Relaxed structures from a DFT study of the aqueous equilibrium [MoOF2(OH)(H2O)2] + HF ⇌ [MoOF3(H2O)2] + H2O

They can include metastable forms and fragments. Learned potentials proposed many of the starting structures.

A dissolved species (3 F, 4 H, 1 Mo and 3 O atoms, doublet), relaxed in B3LYP-D4 in a continuum of water:
11
pbc="F F F"
Mo 0.912 0.268 -0.378
F 1.599 -0.832 -1.794
F 1.412 -1.11 0.886
F -0.283 1.09 -1.66
O 2.116 1.406 -0.191
O -0.341 1.091 1.161
O -0.898 -1.245 -0.471
H -0.487 0.571 1.972
H -1.766 -0.904 -0.741
H -1.061 -1.801 0.308
H -1.203 1.467 0.908

A dissolved species (3 F, 2 H, 1 Mo and 2 O atoms, doublet), relaxed in B3LYP-D4 in a continuum of water:
8
pbc="F F F"
Mo 0.118 -0.102 -0.7
F 1.622 1.033 -0.365
F -0.364 -1.898 -0.25
F 1.146 -0.852 -2.135
O -0.259 0.224 1.356
O -1.114 0.707 -1.46
H -1.003 -0.218 1.803
H -0.146 1.106 1.752

A dissolved species (3 F, 2 H, 1 Mo and 2 O atoms, doublet), relaxed in B3LYP-D4 in a continuum of water:
8
pbc="F F F"
Mo -0.391 0.156 -0.597
F 0.676 1.739 -0.447
F -1.805 1.29 -1.214
F -1.721 -0.733 0.456
O 0.916 -0.552 0.897
O 0.036 -0.738 -1.927
H 0.617 -1.136 1.617
H 1.672 -0.026 1.215

A dissolved species with 12 outer waters (3 F, 28 H, 1 Mo and 15 O atoms, doublet), relaxed in B3LYP-D4 in a continuum of water:
47
pbc="F F F"
Mo 1.771 0.036 -1.988
F 2.915 -1.109 -3.038
F 2.412 -0.913 -0.395
F 0.783 0.429 -3.639
O 2.659 1.446 -1.844
O 0.175 0.782 -0.842
O 0.378 -1.742 -2.045
H -0.315 0.12 -0.264
H -0.606 -1.596 -2.067
H 0.543 -2.541 -1.471
H -0.544 1.369 -1.272
O 0.713 -3.808 2.13
H 0.903 -2.85 2.263
H -0.184 -3.937 2.475
O -2.292 -1.314 -2.194
H -2.285 -0.633 -2.906
H -2.583 -0.834 -1.402
O 0.734 2.684 1.246
H 0.667 2.038 0.515
H -0.206 2.908 1.453
O -1.928 3.242 1.755
H -2.142 3.205 2.7
H -2.4 2.474 1.355
O 0.826 -3.951 -0.61
H 0.744 -3.922 0.377
H 0.229 -4.659 -0.893
O -1.09 -0.859 0.792
H -0.304 -0.99 1.389
H -1.242 -1.719 0.37
O -1.875 0.683 -4.044
H -2.18 0.799 -4.956
H -0.897 0.604 -4.081
O -3.042 1.071 0.455
H -3.943 0.764 0.633
H -2.445 0.318 0.669
O -1.778 2.199 -1.74
H -2.001 1.775 -2.597
H -2.419 1.844 -1.084
O 1.827 1.259 3.242
H 1.399 1.84 2.552
H 1.437 1.516 4.091
O 1.258 -1.13 2.065
H 1.756 -1.026 1.226
H 1.46 -0.319 2.594
O 4.588 1.15 3.007
H 4.91 2.058 2.911
H 3.612 1.242 3.107

A dissolved species with 12 outer waters (3 F, 28 H, 1 Mo and 15 O atoms, doublet), relaxed in B3LYP-D4 in a continuum of water:
47
pbc="F F F"
Mo 1.895 1.185 -0.92
F 3.139 0.245 -2.061
F 2.65 0.207 0.595
F 0.825 1.509 -2.526
O 2.639 2.675 -0.72
O 0.271 1.626 0.291
O 0.742 -0.798 -1.067
H 0.002 0.951 1.003
H -0.236 -0.741 -1.264
H 0.8 -1.38 -0.261
H -0.592 2.013 -0.082
O 2.775 1.59 3.016
H 2.611 2.497 2.667
H 2.762 1.028 2.216
O -0.522 -0.091 2.065
H -0.102 -0.956 1.842
H -0.187 0.172 2.962
O 1.279 -2.784 -2.96
H 1.212 -2.007 -2.36
H 1.386 -2.407 -3.847
O -2.91 0.177 0.794
H -2.143 0.043 1.404
H -3.701 -0.11 1.273
O -1.894 -0.78 -1.587
H -2.014 -0.028 -2.208
H -2.344 -0.51 -0.753
O -0.922 -4.371 0.238
H -1.136 -4.065 -0.684
H -1.776 -4.424 0.692
O 0.648 -2.371 1.11
H 1.458 -2.739 1.494
H 0.076 -3.146 0.854
O 0.6 0.718 4.392
H 1.408 1.094 3.951
H 0.155 1.477 4.799
O -1.373 -3.422 -2.276
H -0.455 -3.299 -2.61
H -1.668 -2.505 -2.079
O -2.059 2.499 -0.485
H -2.121 2.28 -1.441
H -2.552 1.778 -0.033
O -1.812 1.548 -3.078
H -2.097 1.821 -3.962
H -0.833 1.598 -3.068
O 2.322 4.08 1.837
H 2.404 3.78 0.913
H 1.393 4.342 1.926
